Relaxed structures from a DFT study of C at the Σ5 (001) twist grain boundary in fcc Rh

They can include metastable forms and reference structures, such as a clean host or a free molecule. Learned potentials proposed many of the starting structures, and made any amorphous part.

A periodic cell (CRh150), relaxed in r2SCAN with the first 20 atoms held:
151
Lattice="6.0093 6.0093 0 -6.0093 6.0093 0 -1.7949 2.9904 29.013" pbc="T T T"
Rh 1.199 3.612 0.053
Rh 1.199 9.621 0.053
Rh -1.803 6.61 1.849
Rh 4.206 6.611 1.849
Rh 0.623 1.818 2.097
Rh -0.586 4.186 2.097
Rh -4.228 5.393 2.096
Rh 1.781 5.392 2.096
Rh 0.623 7.827 2.097
Rh -3.02 9.035 2.098
Rh 2.989 9.035 2.098
Rh -0.586 10.195 2.097
Rh -1.814 4.178 28.816
Rh -4.18 5.386 28.814
Rh -3.021 7.82 28.818
Rh 2.988 7.82 28.818
Rh -5.389 9.029 28.817
Rh 0.62 9.029 28.817
Rh -1.814 10.187 28.816
Rh -4.18 11.394 28.814
Rh -1.209 2.394 3.908
Rh 1.201 3.609 3.948
Rh -2.403 4.824 3.91
Rh 3.607 4.824 3.911
Rh -0.017 6.014 3.911
Rh -3.597 7.208 3.912
Rh 2.411 7.208 3.912
Rh -1.209 8.403 3.908
Rh 1.2 9.618 3.949
Rh -0.016 12.024 3.91
Rh 0.593 1.799 5.817
Rh -0.615 4.213 5.82
Rh -4.209 5.42 5.823
Rh 1.798 5.421 5.822
Rh -1.808 6.616 5.819
Rh 4.201 6.612 5.819
Rh 0.594 7.811 5.819
Rh -3.004 9.018 5.816
Rh 3.008 9.016 5.818
Rh -0.614 10.223 5.82
Rh -1.203 2.411 7.712
Rh 1.187 3.615 7.718
Rh -2.42 4.809 7.717
Rh -0.008 6.015 7.713
Rh -3.609 7.226 7.716
Rh 2.404 7.223 7.715
Rh -1.204 8.42 7.716
Rh 1.187 9.624 7.717
Rh -2.419 10.818 7.714
Rh -0.01 12.027 7.716
Rh -0.61 4.219 9.614
Rh -4.212 5.423 9.608
Rh 1.788 5.417 9.616
Rh -1.817 6.623 9.599
Rh 4.194 6.614 9.615
Rh -5.414 7.816 9.618
Rh 0.597 7.821 9.613
Rh -3.035 9.029 9.611
Rh 2.988 9.027 9.619
Rh -0.608 10.235 9.615
Rh -1.202 2.423 11.485
Rh 1.197 3.631 11.533
Rh -2.431 4.826 11.51
Rh -0.027 6.005 11.503
Rh -3.625 7.208 11.531
Rh 2.383 7.208 11.471
Rh -1.22 8.42 11.471
Rh 1.186 9.663 11.506
Rh -2.413 10.818 11.508
Rh -0.002 12.038 11.524
Rh -1.809 6.621 13.344
Rh -0.633 10.229 13.35
Rh -0.65 4.207 13.359
Rh 4.238 6.632 13.393
Rh -5.428 7.855 13.364
Rh 0.495 7.863 13.356
Rh -2.975 8.988 13.351
Rh 3.001 9.033 13.377
Rh 1.767 5.322 13.629
Rh -4.222 5.411 13.614
C 2.331 7.2 13.926
Rh -1.157 2.404 15.441
Rh -1.185 8.391 15.424
Rh 0.019 4.794 15.686
Rh -2.391 5.971 15.659
Rh -4.767 7.171 15.655
Rh 1.309 7.176 15.668
Rh -3.61 9.597 15.672
Rh 2.418 9.632 15.711
Rh 0.044 10.807 15.668
Rh -2.357 11.952 15.719
Rh -1.774 4.185 17.506
Rh -4.182 5.395 17.53
Rh 1.819 5.385 17.537
Rh -0.603 6.598 17.5
Rh -2.973 7.794 17.486
Rh 3.055 7.803 17.518
Rh -5.399 8.985 17.496
Rh 0.607 8.977 17.494
Rh -1.773 10.168 17.494
Rh -0.572 12.608 17.501
Rh -1.177 2.386 19.413
Rh 0.011 4.791 19.407
Rh -2.39 5.992 19.42
Rh -4.791 7.199 19.408
Rh 1.215 7.196 19.404
Rh -1.183 8.389 19.405
Rh -3.584 9.585 19.404
Rh 2.421 9.586 19.406
Rh 0.011 10.793 19.403
Rh -2.377 11.999 19.404
Rh -1.792 4.187 21.303
Rh -4.189 5.391 21.3
Rh 1.82 5.391 21.303
Rh -0.58 6.591 21.307
Rh -2.988 7.791 21.304
Rh 3.019 7.787 21.3
Rh -5.393 9.004 21.303
Rh 0.613 9.001 21.3
Rh -1.792 10.198 21.299
Rh -0.579 12.602 21.304
Rh 0.019 4.792 23.201
Rh -2.39 5.988 23.201
Rh -4.796 7.203 23.201
Rh 1.214 7.202 23.2
Rh -7.205 8.397 23.195
Rh -1.194 8.398 23.196
Rh -3.591 9.6 23.198
Rh 2.415 9.598 23.197
Rh 0.02 10.802 23.198
Rh -2.389 11.998 23.199
Rh -1.784 4.195 25.094
Rh -4.198 5.404 25.094
Rh -0.592 6.598 25.091
Rh -2.992 7.793 25.092
Rh 3.017 7.792 25.092
Rh -5.407 8.999 25.094
Rh 0.603 8.999 25.093
Rh -1.784 10.205 25.096
Rh -4.198 11.414 25.095
Rh -0.592 12.607 25.091
Rh 0.003 4.811 27.003
Rh -2.384 6.004 27.002
Rh -4.814 7.197 27.003
Rh 1.196 7.197 27.003
Rh -7.2 8.389 27.004
Rh -1.191 8.389 27.005
Rh -3.598 9.605 26.965
Rh 2.411 9.605 26.965
Rh 0.004 10.82 27.003
Rh -2.383 12.014 27.003

A periodic cell (CRh149), relaxed in r2SCAN with the first 20 atoms held:
150
Lattice="6.0093 6.0093 0 -6.0093 6.0093 0 -1.7949 2.9904 29.013" pbc="T T T"
Rh 1.199 3.612 0.053
Rh 1.199 9.621 0.053
Rh -1.803 6.61 1.849
Rh 4.206 6.611 1.849
Rh 0.623 1.818 2.097
Rh -0.586 4.186 2.097
Rh -4.228 5.393 2.096
Rh 1.781 5.392 2.096
Rh 0.623 7.827 2.097
Rh -3.02 9.035 2.098
Rh 2.989 9.035 2.098
Rh -0.586 10.195 2.097
Rh -1.814 4.178 28.816
Rh -4.18 5.386 28.814
Rh -3.021 7.82 28.818
Rh 2.988 7.82 28.818
Rh -5.389 9.029 28.817
Rh 0.62 9.029 28.817
Rh -1.814 10.187 28.816
Rh -4.18 11.394 28.814
Rh -1.214 2.389 3.916
Rh -2.407 4.819 3.92
Rh 3.606 4.817 3.919
Rh -0.02 6.009 3.915
Rh -3.599 7.205 3.917
Rh 2.408 7.202 3.921
Rh -1.21 8.398 3.915
Rh -0.018 12.021 3.918
Rh 1.197 3.604 3.952
Rh 1.198 9.613 3.954
Rh 0.588 1.794 5.831
Rh -0.621 4.204 5.829
Rh -4.217 5.415 5.834
Rh 1.793 5.41 5.836
Rh -1.813 6.606 5.833
Rh 4.196 6.603 5.831
Rh 0.588 7.796 5.83
Rh -3.006 9.008 5.83
Rh 2.999 9.008 5.832
Rh -0.618 10.21 5.831
Rh -1.215 2.397 7.731
Rh 1.18 3.599 7.731
Rh -2.433 4.8 7.739
Rh -0.02 5.99 7.742
Rh -3.613 7.219 7.732
Rh 2.39 7.206 7.732
Rh -1.202 8.401 7.735
Rh 1.178 9.611 7.735
Rh -2.425 10.803 7.734
Rh -0.016 12.014 7.729
Rh -0.623 4.198 9.641
Rh -4.223 5.391 9.629
Rh 1.784 5.397 9.643
Rh -1.83 6.592 9.631
Rh 4.185 6.6 9.636
Rh -5.424 7.797 9.633
Rh 0.583 7.809 9.628
Rh -3.038 9.006 9.642
Rh 2.984 9.004 9.63
Rh -0.629 10.224 9.644
Rh -1.252 2.344 11.542
Rh 1.149 3.578 11.529
Rh -0.007 5.988 11.533
Rh -3.627 7.19 11.534
Rh 2.382 7.214 11.539
Rh -1.219 8.401 11.491
Rh 1.179 9.629 11.537
Rh -0.008 12.031 11.536
Rh -2.443 4.784 11.556
Rh -2.44 10.876 11.551
Rh 0.553 7.851 13.342
Rh -0.668 4.141 13.372
Rh -1.786 6.617 13.352
Rh -5.473 7.791 13.358
Rh -3.038 8.95 13.406
Rh 3.004 8.925 13.367
Rh -0.624 10.244 13.395
Rh -4.219 5.399 13.588
Rh 1.668 5.456 13.588
C -2.468 10.911 13.657
Rh -2.325 11.985 15.349
Rh -1.17 2.415 15.414
Rh -1.166 8.399 15.445
Rh -4.762 7.198 15.64
Rh 1.257 7.226 15.64
Rh 0.036 4.846 15.661
Rh -2.393 5.989 15.657
Rh -3.614 9.622 15.706
Rh 2.446 9.63 15.665
Rh 0.104 10.818 15.683
Rh 3.065 7.806 17.443
Rh -0.597 12.628 17.429
Rh -1.764 4.197 17.478
Rh -4.17 5.412 17.517
Rh 1.86 5.438 17.48
Rh -0.568 6.636 17.469
Rh -2.966 7.82 17.479
Rh -5.397 9.01 17.472
Rh 0.639 9.007 17.483
Rh -1.764 10.225 17.451
Rh -1.173 2.398 19.373
Rh 0.033 4.814 19.369
Rh -2.36 6.018 19.381
Rh -4.783 7.221 19.381
Rh 1.237 7.22 19.382
Rh -1.17 8.427 19.376
Rh -3.576 9.619 19.372
Rh 2.434 9.615 19.391
Rh 0.014 10.824 19.379
Rh -2.366 12.028 19.373
Rh -1.772 4.21 21.274
Rh -4.178 5.406 21.276
Rh 1.83 5.411 21.284
Rh -0.568 6.618 21.28
Rh -2.982 7.809 21.273
Rh 3.03 7.81 21.28
Rh -5.383 9.022 21.276
Rh 0.622 9.022 21.281
Rh -1.786 10.221 21.28
Rh -0.571 12.623 21.283
Rh 0.028 4.808 23.183
Rh -2.381 6.005 23.18
Rh -4.787 7.215 23.18
Rh 1.22 7.219 23.183
Rh -7.194 8.414 23.177
Rh -1.191 8.414 23.177
Rh -3.587 9.614 23.18
Rh 2.425 9.615 23.18
Rh 0.026 10.817 23.182
Rh -2.383 12.014 23.184
Rh -1.779 4.207 25.081
Rh -4.193 5.414 25.081
Rh -0.587 6.609 25.079
Rh -2.988 7.802 25.079
Rh 3.023 7.804 25.079
Rh -5.402 9.01 25.084
Rh 0.609 9.01 25.082
Rh -1.779 10.215 25.081
Rh -4.194 11.424 25.083
Rh -0.586 12.618 25.078
Rh 0.006 4.817 26.997
Rh -2.382 6.009 26.997
Rh -4.81 7.203 26.995
Rh 1.199 7.203 26.996
Rh -7.198 8.395 26.998
Rh -1.188 8.396 26.997
Rh -3.595 9.61 26.958
Rh 2.414 9.61 26.958
Rh 0.006 10.826 26.997
Rh -2.381 12.018 26.996

A periodic cell (CRh150), relaxed in r2SCAN with the first 20 atoms held:
151
Lattice="6.0093 6.0093 0 -6.0093 6.0093 0 -1.7949 2.9904 29.013" pbc="T T T"
Rh 1.199 3.612 0.053
Rh 1.199 9.621 0.053
Rh -1.803 6.61 1.849
Rh 4.206 6.611 1.849
Rh 0.623 1.818 2.097
Rh -0.586 4.186 2.097
Rh -4.228 5.393 2.096
Rh 1.781 5.392 2.096
Rh 0.623 7.827 2.097
Rh -3.02 9.035 2.098
Rh 2.989 9.035 2.098
Rh -0.586 10.195 2.097
Rh -1.814 4.178 28.816
Rh -4.18 5.386 28.814
Rh -3.021 7.82 28.818
Rh 2.988 7.82 28.818
Rh -5.389 9.029 28.817
Rh 0.62 9.029 28.817
Rh -1.814 10.187 28.816
Rh -4.18 11.394 28.814
Rh -1.206 2.391 3.908
Rh 1.203 3.607 3.948
Rh -2.4 4.822 3.911
Rh 3.609 4.822 3.91
Rh -0.013 6.013 3.91
Rh -3.595 7.207 3.911
Rh 2.415 7.206 3.91
Rh -1.206 8.4 3.908
Rh 1.203 9.616 3.949
Rh -0.012 12.022 3.911
Rh 0.599 1.796 5.817
Rh -0.608 4.21 5.816
Rh -4.204 5.417 5.824
Rh 1.805 5.417 5.82
Rh -1.802 6.611 5.818
Rh 4.207 6.61 5.817
Rh 0.6 7.805 5.817
Rh -2.998 9.013 5.816
Rh 3.013 9.012 5.817
Rh -0.609 10.218 5.817
Rh -1.196 2.405 7.713
Rh 1.194 3.609 7.715
Rh -2.408 4.805 7.712
Rh 0.001 6.013 7.713
Rh -3.601 7.22 7.713
Rh 2.412 7.216 7.713
Rh -1.196 8.414 7.713
Rh 1.198 9.615 7.715
Rh -2.412 10.811 7.712
Rh -0.002 12.018 7.713
Rh -0.598 4.218 9.61
Rh -4.207 5.411 9.607
Rh 1.802 5.411 9.611
Rh -1.807 6.604 9.604
Rh 4.202 6.603 9.605
Rh -5.4 7.811 9.61
Rh 0.61 7.81 9.61
Rh -3.014 9.02 9.61
Rh 2.996 9.019 9.61
Rh -0.599 10.226 9.61
Rh -1.203 2.406 11.473
Rh 1.207 3.611 11.521
Rh -2.422 4.814 11.517
Rh 0.003 6.008 11.519
Rh -3.608 7.192 11.518
Rh 2.398 7.209 11.518
Rh -1.203 8.415 11.472
Rh 1.205 9.637 11.52
Rh -2.405 10.825 11.519
Rh 0.02 12.019 11.518
Rh -0.659 4.167 13.314
Rh 4.263 6.656 13.314
Rh 0.559 7.874 13.314
Rh -2.961 8.958 13.312
Rh -1.782 6.613 13.354
Rh -5.408 7.837 13.355
Rh 3.006 8.994 13.352
Rh -0.623 10.219 13.354
Rh 1.804 5.41 13.506
Rh -4.205 5.409 13.608
Rh -1.198 2.392 15.398
Rh -1.199 8.403 15.399
C 1.809 5.399 15.545
Rh -0.086 4.806 15.625
Rh 1.219 7.293 15.618
Rh -3.615 9.512 15.623
Rh -2.304 11.996 15.621
Rh -2.434 6.014 15.669
Rh -4.819 7.163 15.669
Rh 2.424 9.642 15.671
Rh 0.043 10.789 15.671
Rh -1.791 4.203 17.506
Rh -4.202 5.398 17.534
Rh -0.63 6.639 17.506
Rh -3.007 7.81 17.505
Rh 3.048 7.835 17.508
Rh -5.441 8.969 17.51
Rh 0.615 8.994 17.505
Rh -1.764 10.166 17.506
Rh -0.604 12.601 17.505
Rh 1.808 5.398 17.589
Rh -1.196 2.393 19.413
Rh -0.008 4.798 19.403
Rh -2.395 6.003 19.412
Rh -4.805 7.204 19.413
Rh 1.206 7.212 19.404
Rh -1.195 8.403 19.413
Rh -3.599 9.593 19.402
Rh 2.412 9.6 19.411
Rh 0 10.804 19.412
Rh -2.387 12.01 19.403
Rh -1.801 4.197 21.304
Rh -4.202 5.399 21.302
Rh 1.808 5.399 21.306
Rh -0.589 6.603 21.309
Rh -3 7.799 21.304
Rh 3.011 7.795 21.305
Rh -5.406 9.011 21.304
Rh 0.605 9.008 21.304
Rh -1.805 10.205 21.304
Rh -0.592 12.61 21.308
Rh 0.011 4.798 23.203
Rh -2.398 5.993 23.202
Rh -4.802 7.209 23.202
Rh 1.206 7.207 23.203
Rh -7.213 8.404 23.197
Rh -1.204 8.404 23.198
Rh -3.601 9.606 23.2
Rh 2.406 9.604 23.199
Rh 0.009 10.809 23.201
Rh -2.399 12.004 23.203
Rh -1.79 4.199 25.095
Rh -4.204 5.408 25.094
Rh -0.597 6.602 25.093
Rh -2.998 7.797 25.094
Rh 3.011 7.797 25.094
Rh -5.412 9.003 25.096
Rh 0.597 9.003 25.095
Rh -1.789 10.209 25.096
Rh -4.204 11.417 25.097
Rh -0.597 12.612 25.093
Rh 0.001 4.813 27.005
Rh -2.387 6.006 27.003
Rh -4.817 7.199 27.003
Rh 1.192 7.199 27.004
Rh -7.203 8.391 27.005
Rh -1.194 8.391 27.005
Rh -3.6 9.607 26.966
Rh 2.408 9.607 26.966
Rh 0.001 10.823 27.004
Rh -2.386 12.016 27.004

A periodic cell (CRh150), relaxed in r2SCAN with the first 20 atoms held:
151
Lattice="6.0093 6.0093 0 -6.0093 6.0093 0 -1.7949 2.9904 29.013" pbc="T T T"
Rh 1.199 3.612 0.053
Rh 1.199 9.621 0.053
Rh -1.803 6.61 1.849
Rh 4.206 6.611 1.849
Rh 0.623 1.818 2.097
Rh -0.586 4.186 2.097
Rh -4.228 5.393 2.096
Rh 1.781 5.392 2.096
Rh 0.623 7.827 2.097
Rh -3.02 9.035 2.098
Rh 2.989 9.035 2.098
Rh -0.586 10.195 2.097
Rh -1.814 4.178 28.816
Rh -4.18 5.386 28.814
Rh -3.021 7.82 28.818
Rh 2.988 7.82 28.818
Rh -5.389 9.029 28.817
Rh 0.62 9.029 28.817
Rh -1.814 10.187 28.816
Rh -4.18 11.394 28.814
Rh -1.206 2.391 3.909
Rh 1.203 3.607 3.948
Rh -2.4 4.822 3.91
Rh 3.609 4.822 3.91
Rh -0.013 6.013 3.91
Rh -3.595 7.206 3.91
Rh 2.415 7.206 3.91
Rh -1.206 8.4 3.907
Rh 1.203 9.616 3.947
Rh -0.013 12.022 3.91
Rh 0.6 1.798 5.817
Rh -0.61 4.21 5.817
Rh -4.204 5.417 5.822
Rh 1.805 5.417 5.821
Rh -1.803 6.611 5.817
Rh 4.208 6.609 5.818
Rh 0.599 7.805 5.816
Rh -2.997 9.013 5.816
Rh 3.011 9.011 5.817
Rh -0.609 10.218 5.816
Rh -1.196 2.404 7.715
Rh 1.198 3.607 7.716
Rh -2.41 4.806 7.712
Rh 0.001 6.011 7.712
Rh -3.599 7.217 7.713
Rh 2.407 7.218 7.713
Rh -1.196 8.414 7.711
Rh 1.194 9.618 7.715
Rh -2.412 10.812 7.712
Rh 0 12.017 7.713
Rh -0.599 4.212 9.608
Rh -4.207 5.411 9.609
Rh 1.802 5.411 9.609
Rh -1.805 6.6 9.612
Rh 4.203 6.609 9.603
Rh -5.405 7.811 9.608
Rh 0.612 7.813 9.617
Rh -3.017 9.017 9.617
Rh 3 9.02 9.608
Rh -0.602 10.23 9.617
Rh -1.203 8.415 11.428
Rh -1.203 2.405 11.484
Rh 1.21 3.599 11.514
Rh -2.393 4.818 11.512
Rh 0.037 5.979 11.511
Rh -3.64 7.174 11.511
Rh 2.395 7.22 11.512
Rh 1.236 9.656 11.514
Rh -2.439 10.854 11.511
Rh -0.009 12.015 11.512
Rh -0.584 4.172 13.349
Rh 3.043 9.033 13.348
Rh -1.795 6.521 13.397
Rh 4.187 6.65 13.35
Rh -5.445 7.799 13.351
Rh 0.693 7.824 13.396
Rh -3.095 9.007 13.393
Rh -0.611 10.312 13.396
C -1.201 8.416 13.473
Rh -4.206 5.408 13.622
Rh 1.802 5.409 13.622
Rh -1.199 2.395 15.409
Rh -1.199 8.403 15.511
Rh 0.003 4.821 15.668
Rh -2.442 5.94 15.706
Rh -4.781 7.201 15.662
Rh 1.266 7.158 15.703
Rh -3.662 9.648 15.705
Rh 2.384 9.607 15.665
Rh 0.047 10.866 15.708
Rh -2.398 11.986 15.666
Rh -1.797 4.176 17.5
Rh -4.202 5.399 17.547
Rh 1.807 5.399 17.545
Rh -0.602 6.606 17.498
Rh -2.997 7.809 17.5
Rh 3.029 7.806 17.5
Rh -5.425 9.001 17.501
Rh 0.601 8.998 17.5
Rh -1.794 10.201 17.498
Rh -0.6 12.632 17.5
Rh -1.197 2.394 19.415
Rh -0.005 4.796 19.411
Rh -2.39 6.005 19.41
Rh -4.807 7.21 19.412
Rh 1.202 7.211 19.411
Rh -1.197 8.404 19.41
Rh -3.598 9.597 19.41
Rh 2.411 9.597 19.411
Rh -0.007 10.805 19.41
Rh -2.391 12.014 19.41
Rh -1.802 4.2 21.305
Rh -4.202 5.401 21.304
Rh 1.807 5.4 21.304
Rh -0.589 6.603 21.309
Rh -2.998 7.796 21.305
Rh 3.007 7.799 21.305
Rh -5.404 9.009 21.304
Rh 0.602 9.013 21.305
Rh -1.806 10.206 21.304
Rh -0.592 12.61 21.309
Rh 0.01 4.8 23.202
Rh -2.398 5.996 23.202
Rh -4.803 7.209 23.202
Rh 1.205 7.21 23.202
Rh -7.213 8.405 23.196
Rh -1.204 8.405 23.199
Rh -3.601 9.605 23.2
Rh 2.407 9.607 23.199
Rh 0.009 10.809 23.202
Rh -2.399 12.004 23.202
Rh -1.79 4.2 25.095
Rh -4.204 5.409 25.095
Rh -0.598 6.603 25.093
Rh -2.999 7.797 25.094
Rh 3.011 7.797 25.093
Rh -5.413 9.004 25.095
Rh 0.597 9.004 25.096
Rh -1.79 10.209 25.096
Rh -4.204 11.418 25.096
Rh -0.598 12.612 25.092
Rh 0 4.814 27.004
Rh -2.387 6.006 27.003
Rh -4.817 7.2 27.004
Rh 1.192 7.199 27.004
Rh -7.203 8.392 27.005
Rh -1.194 8.392 27.005
Rh -3.601 9.607 26.966
Rh 2.408 9.607 26.966
Rh 0.001 10.823 27.004
Rh -2.387 12.016 27.003

A periodic cell (CRh150), relaxed in r2SCAN with the first 20 atoms held:
151
Lattice="6.0093 6.0093 0 -6.0093 6.0093 0 -1.7949 2.9904 29.013" pbc="T T T"
Rh 1.199 3.612 0.053
Rh 1.199 9.621 0.053
Rh -1.803 6.61 1.849
Rh 4.206 6.611 1.849
Rh 0.623 1.818 2.097
Rh -0.586 4.186 2.097
Rh -4.228 5.393 2.096
Rh 1.781 5.392 2.096
Rh 0.623 7.827 2.097
Rh -3.02 9.035 2.098
Rh 2.989 9.035 2.098
Rh -0.586 10.195 2.097
Rh -1.814 4.178 28.816
Rh -4.18 5.386 28.814
Rh -3.021 7.82 28.818
Rh 2.988 7.82 28.818
Rh -5.389 9.029 28.817
Rh 0.62 9.029 28.817
Rh -1.814 10.187 28.816
Rh -4.18 11.394 28.814
Rh -1.209 2.387 3.908
Rh 1.2 3.604 3.947
Rh -2.403 4.819 3.91
Rh 3.607 4.819 3.912
Rh -0.015 6.01 3.912
Rh -3.597 7.204 3.91
Rh 2.412 7.203 3.91
Rh -1.209 8.397 3.907
Rh 1.201 9.613 3.949
Rh -0.015 12.018 3.912
Rh 0.597 1.789 5.818
Rh -0.612 4.202 5.816
Rh -4.209 5.409 5.822
Rh 1.801 5.411 5.823
Rh -1.808 6.603 5.817
Rh 4.203 6.605 5.819
Rh 0.594 7.799 5.818
Rh -3.001 9.006 5.82
Rh 3.007 9.005 5.819
Rh -0.615 10.212 5.818
Rh -1.203 2.396 7.712
Rh 1.188 3.596 7.72
Rh -2.417 4.794 7.715
Rh -0.009 5.999 7.715
Rh -3.605 7.209 7.716
Rh 2.404 7.207 7.719
Rh -1.202 8.405 7.716
Rh 1.19 9.608 7.716
Rh -2.418 10.803 7.713
Rh -0.006 12.013 7.715
Rh -0.604 4.202 9.618
Rh -4.213 5.396 9.615
Rh 1.79 5.406 9.609
Rh -1.816 6.581 9.607
Rh 4.194 6.595 9.613
Rh -5.411 7.802 9.62
Rh 0.589 7.799 9.604
Rh -3.023 9.009 9.616
Rh 2.993 9.007 9.614
Rh -0.611 10.213 9.613
Rh -1.222 2.405 11.485
Rh 1.187 3.605 11.527
Rh -2.426 4.805 11.531
Rh 0.004 5.992 11.533
Rh -3.604 7.199 11.507
Rh 2.388 7.181 11.512
Rh -1.209 8.397 11.472
Rh 1.209 9.589 11.504
Rh -2.447 10.804 11.505
Rh 0.002 12.001 11.469
Rh 0.59 7.811 13.345
Rh -3.014 8.981 13.349
Rh -0.64 4.19 13.364
Rh -1.78 6.639 13.352
Rh 4.193 6.607 13.382
Rh -5.43 7.846 13.389
Rh 3.007 8.966 13.357
Rh -0.646 10.116 13.354
Rh -4.121 5.373 13.628
Rh 1.803 5.393 13.615
C 0.015 11.951 13.95
Rh -1.206 2.436 15.442
Rh -1.183 8.418 15.423
Rh 0.035 4.835 15.661
Rh -2.386 5.993 15.673
Rh -4.745 7.241 15.714
Rh 1.236 7.211 15.656
Rh -3.604 9.645 15.665
Rh 2.411 9.622 15.684
Rh 0.027 10.907 15.676
Rh -2.425 12.021 15.713
Rh -1.78 4.201 17.495
Rh -4.187 5.411 17.538
Rh 1.812 5.419 17.53
Rh -0.587 6.631 17.485
Rh -2.964 7.83 17.494
Rh 3.022 7.83 17.507
Rh -5.4 9.027 17.503
Rh 0.61 8.999 17.502
Rh -1.774 10.207 17.493
Rh -0.597 12.657 17.518
Rh -1.187 2.415 19.413
Rh 0.006 4.812 19.405
Rh -2.378 6.019 19.404
Rh -4.792 7.224 19.405
Rh 1.216 7.211 19.421
Rh -1.181 8.417 19.405
Rh -3.586 9.614 19.403
Rh 2.417 9.614 19.407
Rh 0.008 10.817 19.402
Rh -2.379 12.024 19.407
Rh -1.797 4.211 21.303
Rh -4.193 5.414 21.303
Rh 1.816 5.414 21.3
Rh -0.584 6.614 21.309
Rh -2.99 7.809 21.3
Rh 3.021 7.809 21.303
Rh -5.396 9.023 21.3
Rh 0.615 9.022 21.302
Rh -1.794 10.217 21.3
Rh -0.58 12.622 21.305
Rh 0.016 4.808 23.201
Rh -2.393 6.006 23.201
Rh -4.797 7.219 23.2
Rh 1.213 7.218 23.201
Rh -7.206 8.413 23.195
Rh -1.197 8.415 23.196
Rh -3.595 9.616 23.196
Rh 2.415 9.616 23.198
Rh 0.018 10.818 23.2
Rh -2.391 12.012 23.2
Rh -1.785 4.206 25.094
Rh -4.2 5.415 25.095
Rh -0.593 6.609 25.091
Rh -2.994 7.803 25.094
Rh 3.016 7.803 25.092
Rh -5.407 9.01 25.093
Rh 0.602 9.01 25.094
Rh -1.785 10.215 25.094
Rh -4.199 11.424 25.094
Rh -0.593 12.618 25.091
Rh 0.003 4.817 27.004
Rh -2.384 6.009 27.002
Rh -4.815 7.203 27.003
Rh 1.195 7.202 27.003
Rh -7.201 8.395 27.004
Rh -1.191 8.395 27.005
Rh -3.599 9.61 26.965
Rh 2.41 9.61 26.965
Rh 0.002 10.827 27.004
Rh -2.384 12.019 27.002
